Relaxed structures from a DFT study of P on Al's site in GaAlAs2 (P-4m2)

They can include metastable forms and reference structures, such as a clean host or a free molecule. Learned potentials proposed many of the starting structures, and made any amorphous part.

A periodic cell (Al11As24Ga12P, charge -2, net moment 2 μB), relaxed in HSE06:
48
Lattice="-4.0142 -8.0284 -5.6691 4.0142 -8.0284 5.6691 -8.0284 4.0142 5.6691" pbc="T T T"
Al -5.937 -6.041 -2.947
Al -2.058 -9.983 -2.798
As -2.034 -7.94 -1.488
As -6.045 -4.064 -1.481
As -2.041 -12.039 -1.447
As -6.049 -8.002 -1.432
As -2.073 -4.068 -1.434
Ga -8.101 -4.109 -0.147
Ga -0.078 -8.091 -0.021
Ga -8.047 -7.992 -0.002
Ga -4.016 -8.041 -0.032
Ga -4.062 -3.953 0.023
Ga -0.08 -3.927 -0.017
Ga -0.092 -15.968 0.064
Ga -0.082 -12.158 0.073
As -7.847 -2.022 1.082
As -0.029 -6.009 1.345
As -0.035 -10.08 1.427
As -4.066 -10.046 1.428
As -8.084 -5.995 1.43
As -4.056 -6.018 1.4
As 0.193 -14.07 1.539
As -4.132 -1.985 1.523
As -0.045 -1.962 1.455
Al -2.044 -10.059 2.824
Al -6.075 -10.049 2.827
Al -6.056 -6.008 2.81
Al -2.019 -6.001 2.774
Al 1.937 -6.025 2.817
Al -2.061 -1.986 2.842
Al 1.952 -10.086 2.873
Al -6.228 -1.985 2.951
P -8.723 -1.964 3.186
As -6.154 -12.071 4.202
As -6.145 -8.018 4.199
As -2.027 -8.006 4.18
As 1.95 -8.037 4.232
As -2.044 -4.018 4.233
As -6.05 -4.051 4.269
As -6.053 0.064 4.279
Ga -4.087 -7.964 5.528
Ga -0.054 -8.058 5.687
Ga -4.047 -4.045 5.674
Ga -0.03 -4.018 5.655
As -4.072 -6.061 7.087
As -0.013 -6.024 7.079
As -4.063 -2.006 7.069
Al -2.042 -6.034 8.469

A periodic cell (Al11As24Ga12P, charge +2), relaxed in DD-RSH-CAM:
48
Lattice="-4.0142 -8.0284 -5.6691 4.0142 -8.0284 5.6691 -8.0284 4.0142 5.6691" pbc="T T T"
Al -6.032 -6.011 -2.766
P -2.011 -6.017 -2.839
As -2.017 -7.955 -1.481
As -2.019 -4.088 -1.478
As -1.992 -12.029 -1.406
As -6.038 -8.045 -1.442
As -6.054 -3.982 -1.412
Ga -4.011 -12.031 -0.003
Ga -4.068 -7.989 0.001
Ga -8.084 -4.057 0
Ga -4.071 -4.056 0.01
As -3.988 -10.015 1.398
As -0.014 -10 1.418
As -8.031 -6.035 1.423
As -4.021 -6.024 1.444
As -4.04 -2.026 1.401
As -0.039 -2.044 1.397
As 0.06 -14.045 1.469
As -0.005 -6.028 1.469
As -8.104 -2.004 1.462
Al -6.005 -10.018 2.805
Al -2.014 -10.012 2.84
Al -10.051 -6.043 2.778
Al -6.033 -6.012 2.837
Al -2.037 -2.03 2.83
Al -2.025 -6.03 2.868
Al -6.021 -2.021 2.877
As -6.018 -12.031 4.206
As -6.021 -8.025 4.221
As -6.007 -4.022 4.248
As -2.003 -4.017 4.244
As -6.006 0 4.228
As -2.018 -8.041 4.277
As 2.014 -8.04 4.266
Ga -7.986 -7.974 5.665
Ga -4.056 -7.975 5.668
Ga 0.001 -8.028 5.682
Ga -7.985 -3.961 5.674
Ga -3.996 -4.002 5.676
Ga -7.983 -0.065 5.667
Ga -4.016 -0.017 5.675
Ga -7.988 3.969 5.657
As -3.982 -6.006 7.101
As 0.05 -6.012 7.083
As -4.011 -2.007 7.1
Al -6.004 -5.998 8.451
Al -1.964 -6.024 8.494
Al -5.999 -2.007 8.522

A periodic cell (Al11As24Ga12P, charge +1, net moment 1 μB), relaxed in DD-RSH-CAM:
48
Lattice="-4.0142 -8.0284 -5.6691 4.0142 -8.0284 5.6691 -8.0284 4.0142 5.6691" pbc="T T T"
Al -6.013 -6.013 -2.793
P -2.003 -6.019 -2.82
As -1.995 -12.048 -1.412
As -6.035 -8.037 -1.437
As -2.019 -8.049 -1.446
As -6.04 -3.995 -1.42
As -2.027 -3.987 -1.441
Ga -4.011 -12.039 0.001
Ga -4.047 -8.013 0.001
Ga -8.065 -4.047 -0.004
Ga -4.049 -4.026 0.011
As 0.033 -14.045 1.435
As -4.001 -10.026 1.416
As -0.011 -10.018 1.433
As -8.033 -6.035 1.426
As -4.014 -6.023 1.432
As -0.002 -6.022 1.439
As -8.052 -2.012 1.422
As -4.038 -2.009 1.421
As -0.024 -2.023 1.426
Al -6.013 -10.027 2.818
Al -2.015 -10.022 2.843
Al -10.044 -6.051 2.806
Al -6.026 -6.016 2.828
Al -2.012 -6.022 2.845
Al -2.03 -2.017 2.837
Al -6.031 -2.012 2.865
As -6.022 -12.041 4.212
As -6.017 -8.024 4.22
As -6.016 -4.023 4.239
As -2.001 -4.017 4.238
As -6.019 0.006 4.234
As -2.014 -8.028 4.254
As 2.017 -8.025 4.259
Ga -7.996 -7.993 5.667
Ga -4.037 -7.996 5.664
Ga 0 -8.026 5.675
Ga -8.01 -3.994 5.668
Ga -4.004 -4.007 5.667
Ga -8.014 -0.02 5.668
Ga -4.019 -0.014 5.673
Ga -7.997 3.984 5.665
As -3.997 -6.009 7.095
As 0.035 -6.017 7.093
As -4.013 -2.012 7.1
Al -6.012 -5.988 8.475
Al -1.982 -6.025 8.492
Al -6.01 -2.008 8.514

A periodic cell (Al11As24Ga12P), relaxed in DD-RSH-CAM:
48
Lattice="-4.0142 -8.0284 -5.6691 4.0142 -8.0284 5.6691 -8.0284 4.0142 5.6691" pbc="T T T"
Al -2.019 -10.054 -2.847
Al -5.977 -6.019 -2.776
As -2.026 -4.196 -1.568
As -1.979 -12.066 -1.406
As -6.043 -8.036 -1.414
As -2.015 -8.043 -1.417
As -5.954 -3.998 -1.433
Ga -0.14 -3.969 -0.053
Ga -3.999 -12.021 0.003
Ga -4.058 -7.946 0.025
Ga -7.975 -4.03 -0.046
Ga -3.897 -3.943 -0.047
As 0.052 -14.064 1.427
As -3.99 -9.996 1.409
As 0.02 -9.983 1.432
As -8.029 -6.014 1.422
As -0.017 -5.961 1.437
As -4.006 -5.946 1.43
As -8.072 -2.028 1.431
As -0.029 -2.013 1.437
As -4.067 -1.986 1.455
P -10.033 -3.125 2.088
Al -6.007 -10.034 2.819
Al -1.994 -10.024 2.836
Al -6.019 -5.999 2.817
Al 1.997 -6.03 2.843
Al -2.033 -2.009 2.84
Al 2.001 -10.11 2.934
Al -2.016 -6.037 2.862
Al -6.052 -1.987 2.909
As -6.002 -12.032 4.232
As -6.015 -8.014 4.213
As 1.976 -8.039 4.228
As -2.023 -8.044 4.293
As -6.008 -4.016 4.254
As -2.005 -4.017 4.253
As -6.067 0.03 4.279
Ga 3.992 -8.051 5.641
Ga -7.977 -7.965 5.679
Ga -4.068 -7.974 5.698
Ga 0.007 -8.01 5.704
Ga -4.001 -4.017 5.698
Ga -7.989 -3.943 5.696
Ga -4.043 0.002 5.682
As -4.023 -6.004 7.148
As 0.057 -5.992 7.113
As -4.018 -2.003 7.107
Al -1.975 -6.018 8.508

A periodic cell (Al11As24Ga12P, charge -1, net moment 1 μB), relaxed in DD-RSH-CAM:
48
Lattice="-4.0142 -8.0284 -5.6691 4.0142 -8.0284 5.6691 -8.0284 4.0142 5.6691" pbc="T T T"
Al -5.967 -6.036 -2.941
Al -2.062 -10.025 -2.798
As -2.045 -12.068 -1.452
As -6.058 -8.018 -1.464
As -2.077 -8.015 -1.457
As -6.094 -4.054 -1.455
As -1.948 -3.996 -1.482
Ga -4.056 -4.094 -0.058
Ga -4.057 -8.099 -0.027
Ga -0.092 -8.094 -0.021
Ga -8.037 -7.98 -0.014
Ga -8.137 -4.04 -0.038
Ga -0.092 -15.948 0.073
Ga -0.087 -12.178 0.064
As -7.995 -1.914 1.275
As -4.068 -10.084 1.435
As -0.048 -10.092 1.409
As -4.053 -6.074 1.396
As -8.085 -5.997 1.446
As -0.037 -6.029 1.358
As -4.05 -2.071 1.402
As -0.027 -1.952 1.446
As 0.183 -14.059 1.575
Al -2.045 -10.066 2.824
Al -6.074 -10.038 2.832
Al -6.057 -6.004 2.813
Al -2.027 -6.016 2.785
Al 1.943 -6.039 2.809
Al -2.043 -2.008 2.818
Al -6.114 -1.972 2.853
P -8.855 -1.88 3.42
As -6.139 -12.042 4.23
As 1.96 -8.052 4.218
As -6.133 -8.012 4.21
As -2.035 -8.028 4.186
As -6.083 -4.011 4.226
As -2.052 -4.021 4.211
As -6.022 0.051 4.231
Ga -4.083 -7.923 5.55
Ga -4.06 -3.982 5.636
Ga -0.037 -4.044 5.642
Ga -0.045 -8.074 5.658
Ga -8.013 0.073 5.685
As -4.035 -5.994 7.06
As -0.022 -6.05 7.071
As -4.06 -1.979 7.07
Al -6.053 -6.013 8.437
Al -2.026 -6 8.479

A periodic cell (Al11As24Ga12P, charge -2), relaxed in DD-RSH-CAM:
48
Lattice="-4.0142 -8.0284 -5.6691 4.0142 -8.0284 5.6691 -8.0284 4.0142 5.6691" pbc="T T T"
Al -5.95 -6.062 -2.919
Al -2.098 -9.993 -2.706
As -2.171 -7.91 -1.527
As -1.922 -3.992 -1.508
As -2.05 -12.088 -1.445
As -6.043 -8.038 -1.425
As -6.093 -4.074 -1.448
Ga -0.186 -8.066 -0.106
Ga -4.036 -4.151 -0.061
Ga -4.02 -8.223 -0.021
Ga -7.998 -7.93 0.034
Ga -8.162 -4.065 -0.049
Ga -0.097 -15.963 0.096
Ga -0.086 -12.178 0.076
As -7.97 -1.925 1.197
As -0.045 -6.021 1.329
As -0.053 -10.059 1.378
As -4.068 -6.141 1.389
As -4.076 -2.108 1.408
As -4.097 -10.15 1.498
As -8.113 -5.972 1.506
As -0.036 -1.959 1.477
As 0.202 -14.066 1.589
Al -2.034 -10.093 2.822
Al -6.054 -5.978 2.817
Al -2.034 -6.013 2.756
Al 1.927 -6.041 2.799
Al -2.068 -2.008 2.826
Al -6.105 -10.054 2.862
Al -6.148 -1.9 2.88
P -8.631 -1.673 3.339
As -6.174 -12.074 4.228
As -6.135 -7.999 4.208
As -2.011 -8.026 4.15
As 1.958 -8.049 4.22
As -6.102 -3.979 4.225
As -2.06 -4.033 4.214
As -5.956 0.091 4.276
Ga -4.055 -7.93 5.515
Ga -4.077 -3.982 5.636
Ga -0.048 -8.11 5.661
Ga -0.042 -4.074 5.655
Ga -7.988 0.101 5.677
As -4.037 -6.009 7.047
As -0.01 -6.084 7.076
As -4.064 -1.973 7.072
Al -6.057 -6.007 8.43
Al -2.028 -6.014 8.472

A periodic cell (Al11As24Ga12P, charge -4), relaxed in DD-RSH-CAM:
48
Lattice="-4.0142 -8.0284 -5.6691 4.0142 -8.0284 5.6691 -8.0284 4.0142 5.6691" pbc="T T T"
Al -5.902 -5.947 -2.946
P -2.085 -7.558 -2.822
As -2.017 -4.339 -1.673
As -2.022 -11.91 -1.596
As -5.927 -7.982 -1.51
As -6.017 -3.984 -1.437
As -2.003 -8.621 -0.812
Ga -3.961 -11.972 -0.055
Ga -7.952 -8.019 -0.091
Ga -3.884 -3.939 -0.139
Ga -0.102 -12.028 -0.045
Ga -0.05 -15.939 0.104
Ga -7.998 -3.91 0.076
Ga -4.084 -7.981 0.184
Ga 0.068 -7.997 0.201
As -0.089 -2.06 1.29
As -7.999 -6.043 1.351
As -4.051 -5.868 1.449
As 0.048 -5.882 1.405
As -4.035 -1.974 1.389
As 0.17 -13.919 1.461
As -4.085 -10.065 1.538
As 0.093 -10.07 1.504
As -8.253 -1.953 1.529
Al -10.1 -5.821 2.618
Al -6.129 -1.963 2.705
Al -1.968 -10.015 2.818
Al -1.977 -5.939 2.77
Al -1.996 -1.984 2.78
Al -6.072 -10.046 2.933
Al -6.061 -5.991 2.852
Al 2.051 -10.184 2.953
As -1.96 -7.947 4.137
As 2.046 -8.029 4.184
As -2.028 -3.97 4.241
As -6.092 -3.948 4.223
As -6.007 0.011 4.175
As -6.043 -12.057 4.311
As -6.015 -7.983 4.258
Ga -8.152 0.01 5.475
Ga 0.031 -7.985 5.616
Ga -3.907 -8.1 5.678
Ga -4.07 -4.013 5.66
As -4.023 -6.024 7.079
As 0.03 -5.966 7.061
As -4.002 -1.988 7.068
Al -1.997 -5.976 8.475
Al -6.006 -1.965 8.512

A periodic cell (Al11As24Ga12P, charge -3, net moment 1 μB), relaxed in DD-RSH-CAM:
48
Lattice="-4.0142 -8.0284 -5.6691 4.0142 -8.0284 5.6691 -8.0284 4.0142 5.6691" pbc="T T T"
Al -5.924 -5.976 -2.92
As -1.999 -11.931 -1.585
As -2.009 -4.303 -1.633
As -5.986 -7.99 -1.47
As -5.99 -3.994 -1.46
As -2.064 -8.582 -0.855
Ga -3.953 -11.981 -0.065
Ga -0.118 -3.989 -0.143
Ga -3.888 -3.934 -0.119
Ga -0.073 -12.066 -0.02
Ga -7.969 -3.911 0.022
Ga -0.055 -15.978 0.058
Ga -4.138 -7.981 0.19
Ga 0.051 -8.017 0.162
As -0.069 -2.033 1.342
As -7.99 -6.012 1.353
As 0.042 -5.915 1.401
As -4.029 -1.975 1.407
As -8.158 -1.928 1.438
As 0.146 -14.002 1.473
As -4.08 -10.067 1.52
As 0.079 -10.085 1.479
As -4.038 -5.88 1.451
Al -10.067 -5.766 2.647
Al -6.108 -1.962 2.728
Al -1.974 -10.017 2.813
Al -6.051 -5.992 2.848
Al -1.974 -5.951 2.782
P -10.013 -3.378 2.824
Al -2.005 -1.984 2.807
Al 2.037 -10.183 2.943
Al -6.07 -10.062 2.917
Al 2.016 -5.994 2.851
As -6.03 -7.999 4.243
As -1.963 -7.959 4.155
As 2.024 -8.046 4.181
As -6.085 -3.957 4.222
As -2.025 -3.978 4.243
As -6.033 0.022 4.189
As -6.034 -12.067 4.302
Ga -3.944 -8.049 5.629
Ga 0.028 -7.992 5.633
Ga -3.998 0.011 5.611
Ga -4.06 -4.016 5.663
As -4.028 -6.03 7.083
As 0.034 -5.967 7.058
As -4.011 -1.994 7.075
Al -1.994 -5.981 8.467

A periodic cell (Al11As24Ga12P, charge -2, net moment 2 μB), relaxed in DD-RSH-CAM:
48
Lattice="-4.0142 -8.0284 -5.6691 4.0142 -8.0284 5.6691 -8.0284 4.0142 5.6691" pbc="T T T"
Al -5.932 -6.041 -2.95
Al -2.062 -9.984 -2.799
As -2.035 -12.038 -1.451
As -2.036 -7.936 -1.502
As -6.047 -4.065 -1.488
As -6.046 -8 -1.439
As -2.075 -4.07 -1.446
Ga -8.102 -4.113 -0.146
Ga -0.081 -8.09 -0.024
Ga -8.047 -7.99 -0.005
Ga -4.014 -8.04 -0.034
Ga -4.064 -3.952 0.019
Ga -0.083 -3.928 -0.018
Ga -0.091 -15.959 0.069
Ga -0.081 -12.168 0.08
As -7.854 -2.022 1.091
As -0.028 -6.011 1.35
As -0.037 -10.08 1.426
As -4.066 -10.044 1.434
As -8.085 -5.998 1.439
As -4.055 -6.015 1.4
As -4.132 -1.99 1.531
As -0.047 -1.959 1.455
As 0.212 -14.072 1.564
Al -2.043 -10.058 2.825
Al -6.076 -10.049 2.826
Al -6.054 -6.009 2.809
Al -2.02 -6.002 2.774
Al 1.939 -6.025 2.819
Al -2.059 -1.985 2.842
Al 1.948 -10.085 2.873
Al -6.228 -1.985 2.95
P -8.727 -1.965 3.195
As -6.155 -12.07 4.199
As -6.151 -8.018 4.195
As -2.026 -8.006 4.177
As 1.951 -8.037 4.228
As -2.046 -4.018 4.227
As -6.05 -4.051 4.263
As -6.057 0.065 4.273
Ga -4.09 -7.962 5.527
Ga -0.052 -8.062 5.689
Ga -4.046 -4.047 5.676
Ga -0.029 -4.015 5.653
As -4.074 -6.064 7.097
As -0.01 -6.023 7.081
As -4.063 -2.005 7.071
Al -2.039 -6.032 8.467

A periodic cell (Al11As24Ga12P, charge -1, atomic moments summing to 0.5 μB), relaxed in r2SCAN:
48
Lattice="-4.0142 -8.0284 -5.6691 4.0142 -8.0284 5.6691 -8.0284 4.0142 5.6691" pbc="T T T"
Al -2.04 -9.948 -2.859
Al -6.01 -5.994 -2.758
As -2.029 -4.181 -1.569
As -1.956 -12.015 -1.406
As -6.056 -8.007 -1.376
As -5.971 -3.967 -1.411
As -2.105 -8.098 -1.252
Ga -0.125 -3.969 -0.082
Ga -3.897 -3.923 -0.051
Ga -3.976 -11.997 0.007
Ga -8.073 -7.971 0.037
Ga 0.025 -7.941 0.039
Ga -7.965 -3.904 0.027
Ga -0.032 -0.037 0.007
Ga -4.122 -7.969 0.131
As 0.031 -9.984 1.425
As -8.021 -5.948 1.436
As -4.022 -5.915 1.446
As 0.008 -5.929 1.418
As -4.021 -1.96 1.449
As -0.041 -2.041 1.434
As -8.054 -1.897 1.435
As 0.004 -14.109 1.467
As -4.026 -10.016 1.48
P -10.155 -3.197 2.284
Al -1.977 -9.999 2.843
Al -1.99 -5.972 2.83
Al -6.049 -1.929 2.828
Al 2.014 -10.098 2.92
Al -6.031 -10.011 2.891
Al -6.026 -5.964 2.861
Al 2.001 -5.988 2.862
Al -2.018 -1.982 2.861
As -1.958 -7.973 4.226
As 2 -8.02 4.225
As -6.002 -12.011 4.294
As -5.974 -7.976 4.265
As -2.004 -3.984 4.28
As -6.024 -3.945 4.252
As -6.05 0.058 4.263
Ga -7.954 -7.988 5.712
Ga -3.942 -7.96 5.682
Ga 0.027 -7.99 5.694
Ga -4.021 -3.963 5.709
As -4.015 -5.966 7.118
As 0.035 -5.972 7.11
As -4.013 -1.955 7.124
Al -1.991 -5.97 8.52
